RbK2WS4 (I-42m)

RbK2WS4 was derived from K3WS4 (I-43m; itself a constructed crystal) by replacing 33.3% of the K by Rb in an ordered pattern.

Method
We optimised the atoms and lattice with plane-wave r2SCAN in our DFT code, keeping the symmetry. For comparison we relaxed it with the hybrid HSE06 (our DFT code), PBEsol (our DFT code) and the machine-learned potential PET-MAD-S 1.6.

Computing times, on virtual CPUs of a shared Intel Xeon server
Method | k-points | One run
r2SCAN (our DFT code) | 7×7×7 | 5 min on 1 CPU
PBEsol (our DFT code) | 7×7×7 | 2.5 min on 1 CPU
r2SCAN+SOC (our DFT code) | 7×7×7 | 2.5 min on 4 CPUs
MS-B86bl (VASP) | 7×7×7 | not given
HSE06 (our DFT code) | 6×6×6 | 2.2 min on 6 CPUs
PET-MAD-S 1.6 | n/a | under 1 s on 1 CPU
One run is the wall time to compute the 8-atom cell from scratch, at fixed geometry with those k-points, plus any analysis of its bands, orbitals and charges, which differs between methods.

A machine-learned potential finds that this structure, once disturbed, distorts and gains at least 7 meV per atom. The formation energy's elemental references include the S8 molecule. HSE06 tends to make a metal's bands too wide and its moments too large, so a GGA is often nearer to measurement. The density of states is a broadened average over interpolated bands, and can be 20% or more from the value at the Fermi level itself.

Properties
Property | r2SCAN | HSE06 | PBEsol | PET-MAD-S 1.6
Formation energy (eV/atom) | −1.143 | −0.982 | −0.949 | −1.161
Volume per atom (Å³) | 29.69 | 30.44 | 28.69 | 30.19
Density of states within 0.4 eV of E_F (states/eV per atom) | 0.55 | 0.51 | 0.53 | n/a

It has no band gap in r2SCAN, and the states at the Fermi level are mainly W d and S p. It has none in HSE06 either. MS-B86bl in the program VASP disagrees on the volume per atom, giving 32.67 Å³.

Stability
At 0 K, r2SCAN finds no imaginary vibration at the zone centre, though PBEsol finds almost no stiffness against one strain.

Structure
The crystal is tetragonal (I-42m). Its primitive cell in fractional coordinates:
a, b, c = 6.759, 6.759, 6.759 Å; α, β, γ = 110.46°, 110.46°, 107.52°
S 0.329 0.9919 0
S 0.9919 0.329 0
S 0.671 0.671 0.6629
S 0.0081 0.0081 0.3371
Rb 0.5 0.5 0
K 0.5 0 0.5
K 0 0.5 0.5
W 0 0 0